Relaxed surfaces of CsCaGaTe3 (Cmcm)

Miller indices refer to the conventional cell with roughly a = 4.4 Å, b = 16.8 Å, c = 12.0 Å. A slab's termination, or an adsorbate's site, needn't be the most stable one. Unless it was free, the lattice is the bulk crystal's, which may come from another functional.

A (010) slab (4 Ca, 4 Cs, 4 Ga and 12 Te atoms), relaxed in r2SCAN+rVV10:
24
Lattice="4.3244 0 0 0 11.8124 0 0 0 33.181" pbc="T T F"
Cs 0 8.859 8.206
Te 2.162 6.65 10.199
Te 2.162 11.069 10.199
Te 0 2.953 11.321
Ga 2.162 8.859 11.551
Ca 0 0.049 12.363
Ca 0 5.857 12.363
Ga 2.162 2.953 13.037
Te 0 8.859 13.239
Te 2.162 0.781 14.476
Te 2.162 5.125 14.476
Cs 2.162 8.859 16.428
Cs 0 2.953 16.753
Te 0 6.687 18.705
Te 0 11.032 18.705
Te 2.162 2.953 19.942
Ga 0 8.859 20.144
Ca 2.162 5.955 20.818
Ca 2.162 11.763 20.818
Ga 0 2.953 21.63
Te 2.162 8.859 21.86
Te 0 0.744 22.982
Te 0 5.162 22.982
Cs 2.162 2.953 24.975

A (130) slab (8 Ca, 8 Cs, 8 Ga and 24 Te atoms), relaxed in r2SCAN+rVV10:
48
Lattice="10.4706 0 0 0 11.8124 0 0 0 28.9568" pbc="T T F"
Cs 0.739 8.859 8.343
Te 8.11 6.622 8.394
Ga 7.042 8.859 8.411
Te 8.11 11.096 8.394
Te 4.435 8.859 8.841
Ca 5.254 0.029 9.465
Ca 5.254 5.878 9.465
Te 2.231 0.716 9.644
Te 2.231 5.19 9.644
Cs 9.628 2.953 9.801
Te 5.834 2.953 9.87
Ga 3.267 2.953 10.451
Ga 4.451 8.859 11.628
Cs 8.594 8.859 11.94
Te 1.803 8.859 12.201
Te 5.546 6.664 12.419
Te 5.546 11.055 12.419
Ca 2.466 0.012 12.747
Ca 2.466 5.895 12.747
Te 9.898 0.741 13.123
Te 9.898 5.165 13.123
Te 3.113 2.953 13.312
Cs 6.85 2.953 13.452
Ga 0.475 2.953 13.933
Ga 1.714 8.859 15.023
Cs 5.809 8.859 15.505
Te 9.546 8.859 15.645
Te 2.76 6.648 15.834
Te 2.76 11.071 15.834
Ca 10.192 5.918 16.21
Ca 10.192 11.801 16.21
Te 7.113 0.757 16.537
Te 7.113 5.149 16.537
Te 0.385 2.953 16.756
Cs 4.065 2.953 17.016
Ga 8.208 2.953 17.328
Ga 9.392 8.859 18.505
Te 6.824 8.859 19.087
Cs 3.03 8.859 19.155
Te 10.427 6.622 19.313
Te 10.427 11.096 19.313
Ca 7.405 5.935 19.492
Ca 7.405 11.784 19.492
Te 8.223 2.953 20.116
Ga 5.617 2.953 20.546
Te 4.548 0.716 20.563
Cs 1.449 2.953 20.614
Te 4.548 5.19 20.563

A (110) slab (6 Ca, 6 Cs, 6 Ga and 18 Te atoms), relaxed in r2SCAN+rVV10:
36
Lattice="8.4989 0 0 0 11.8124 0 0 0 28.515" pbc="T T F"
Te 1.268 6.588 7.994
Te 1.268 11.13 7.994
Ga 0.374 8.859 8.381
Cs 3.22 2.953 8.662
Te 6.629 8.859 9.861
Ca 7.621 5.912 10.129
Ca 7.621 11.807 10.129
Te 8.232 2.953 10.182
Cs 3.103 8.859 10.914
Te 4.872 0.743 11.46
Te 4.872 5.163 11.46
Ga 6.191 2.953 11.85
Ga 7.667 8.859 12.414
Te 0.5 6.669 12.77
Te 0.5 11.05 12.77
Cs 2.152 2.953 13.04
Te 5.464 8.859 14.018
Ca 6.299 0 14.257
Ca 6.299 5.906 14.257
Te 7.133 2.953 14.497
Cs 1.947 8.859 15.475
Te 3.598 0.763 15.745
Te 3.598 5.144 15.745
Ga 4.93 2.953 16.101
Ga 6.407 8.859 16.665
Te 7.725 6.649 17.055
Te 7.725 11.069 17.055
Cs 0.995 2.953 17.601
Te 4.366 8.859 18.333
Ca 4.976 0.005 18.386
Ca 4.976 5.901 18.386
Te 5.969 2.953 18.654
Cs 0.878 8.859 19.853
Ga 3.725 2.953 20.134
Te 2.83 0.682 20.521
Te 2.83 5.224 20.521

A (010) slab (6 Ca, 6 Cs, 6 Ga and 18 Te atoms), relaxed in r2SCAN+rVV10 with the first 14 atoms held:
36
Lattice="4.3244 0 0 0 11.8124 0 0 0 41.4003" pbc="T T F"
Cs 2.162 8.859 16.409
Cs 0 2.953 16.772
Te 0 6.652 18.568
Te 0 11.066 18.568
Te 2.162 2.953 19.819
Ga 0 8.859 19.892
Ca 2.162 0 20.7
Ca 2.162 5.906 20.7
Ga 0 2.953 21.509
Te 2.162 8.859 21.582
Te 0 0.746 22.833
Te 0 5.16 22.833
Cs 0 8.859 24.629
Cs 2.162 2.953 24.991
Cs 0 8.859 8.206
Te 2.162 6.65 10.199
Te 2.162 11.069 10.199
Te 0 2.953 11.321
Ga 2.162 8.859 11.551
Ca 0 0.049 12.363
Ca 0 5.857 12.363
Ga 2.162 2.953 13.037
Te 0 8.859 13.239
Te 2.162 0.781 14.476
Te 2.162 5.125 14.476
Te 2.162 6.687 26.924
Te 2.162 11.032 26.924
Te 0 2.953 28.162
Ga 2.162 8.859 28.364
Ca 0 5.955 29.037
Ca 0 11.763 29.037
Ga 2.162 2.953 29.85
Te 0 8.859 30.079
Te 2.162 0.744 31.201
Te 2.162 5.162 31.201
Cs 0 2.953 33.195

A (130) slab (12 Ca, 12 Cs, 12 Ga and 36 Te atoms), relaxed in r2SCAN+rVV10 with the first 24 atoms held:
72
Lattice="10.4706 0 0 0 11.8124 0 0 0 35.746" pbc="T T F"
Ga 1.729 8.859 14.979
Cs 5.802 8.859 15.439
Te 9.533 8.859 15.63
Te 2.768 6.652 15.799
Te 2.768 11.066 15.799
Ca 10.225 0 16.176
Ca 10.225 5.906 16.176
Te 7.212 0.746 16.552
Te 7.212 5.16 16.552
Te 0.447 2.953 16.722
Cs 4.178 2.953 16.912
Ga 8.251 2.953 17.372
Ga 9.52 8.859 18.374
Cs 3.123 8.859 18.834
Te 6.854 8.859 19.024
Te 0.089 6.652 19.194
Te 0.089 11.066 19.194
Ca 7.546 0 19.57
Ca 7.546 5.906 19.57
Te 4.533 0.746 19.947
Te 4.533 5.16 19.947
Te 8.238 2.953 20.116
Cs 1.499 2.953 20.307
Ga 5.572 2.953 20.767
Te 8.127 6.622 8.345
Cs 0.754 8.859 8.291
Te 8.127 11.097 8.345
Ga 7.058 8.859 8.375
Te 4.45 8.859 8.81
Ca 5.276 0.034 9.428
Ca 5.276 5.872 9.428
Te 2.254 0.72 9.596
Te 2.254 5.186 9.596
Cs 9.649 2.953 9.781
Te 5.863 2.953 9.884
Ga 3.286 2.953 10.427
Ga 4.465 8.859 11.587
Cs 8.607 8.859 11.908
Te 1.809 8.859 12.167
Te 5.559 6.664 12.385
Te 5.559 11.054 12.385
Ca 2.478 0.015 12.705
Ca 2.478 5.891 12.705
Te 9.918 0.742 13.079
Te 9.918 5.164 13.079
Te 3.125 2.953 13.266
Cs 6.878 2.953 13.477
Ga 0.485 2.953 13.915
Ga 6.816 8.859 21.831
Cs 0.423 8.859 22.269
Te 4.176 8.859 22.48
Te 7.853 6.648 22.667
Te 7.853 11.07 22.667
Ca 4.823 5.921 23.041
Ca 4.823 11.797 23.041
Te 1.741 0.758 23.361
Te 1.741 5.148 23.361
Te 5.492 2.953 23.579
Cs 9.164 2.953 23.838
Ga 2.836 2.953 24.159
Ga 4.015 8.859 25.319
Te 1.438 8.859 25.862
Cs 8.122 8.859 25.965
Te 5.046 6.626 26.15
Te 5.046 11.093 26.15
Ca 2.025 5.94 26.318
Ca 2.025 11.779 26.318
Te 2.851 2.953 26.936
Te 9.644 0.716 27.401
Ga 0.243 2.953 27.371
Te 9.644 5.191 27.401
Cs 6.547 2.953 27.455
